Relaxed point defects in LiAg6Mg (Fm-3m)

Each is one defect in a periodic cell, named by the atoms that it adds and removes. Nearby atoms may have rearranged, and its site needn't be the most stable one. Unless it was free, the lattice is the bulk crystal's, which may come from another functional.

One Ag vacancy (Ag35Li6Mg6), relaxed in r2SCAN:
47
Lattice="8.1674 4.0837 -4.0837 4.0837 -8.1674 -4.0837 -8.1674 4.0837 -4.0837" pbc="T T T"
Ag 4.086 -2.011 -10.223
Ag 2.016 0.017 -10.204
Ag -2.016 -2.036 -8.15
Ag 2.061 -2.033 -8.175
Ag 6.112 -2.036 -8.177
Ag 10.18 -2.039 -8.151
Li 0 0 -8.167
Mg 4.087 0.067 -8.234
Ag 2.016 2.036 -8.185
Mg -0.02 4.084 -8.166
Li -4.084 -4.016 -8.1
Ag 4.086 2.055 -6.157
Ag 4.081 -6.139 -6.094
Ag -2.012 -4.067 -6.123
Ag 2.056 -4.093 -6.119
Ag 6.107 -4.091 -6.116
Ag 0.024 -2.041 -6.127
Ag 4.084 -2.042 -6.126
Ag 8.143 -2.043 -6.124
Ag -2.016 -0.017 -6.131
Ag 2.061 0.008 -6.135
Ag 6.112 0.009 -6.132
Ag 10.18 -0.017 -6.129
Ag -4.086 2.011 -6.112
Ag 0 2.06 -6.107
Ag -2.042 4.084 -6.126
Ag 2.043 4.084 -6.145
Li -4.084 -0.067 -4.151
Li 0 -4.084 -4.084
Ag 6.107 -2.051 -4.076
Ag -2.012 -2.045 -4.1
Ag 2.056 -2.048 -4.074
Mg 0.02 0.002 -4.084
Li 4.084 0.01 -4.073
Ag -6.126 2.042 -4.084
Ag -2.043 2.022 -4.083
Ag 2.042 2.042 -4.084
Ag 6.127 2.062 -4.084
Mg -4.064 4.084 -4.085
Li 0 4.073 -4.094
Mg 4.064 4.082 -4.084
Mg 4.08 -4.15 -4.017
Ag -4.084 2.021 -2.063
Ag 4.084 2.024 -2.06
Ag 0 -2.021 -2.021
Ag -2.042 0 -2.042
Ag 2.041 0 -2.022
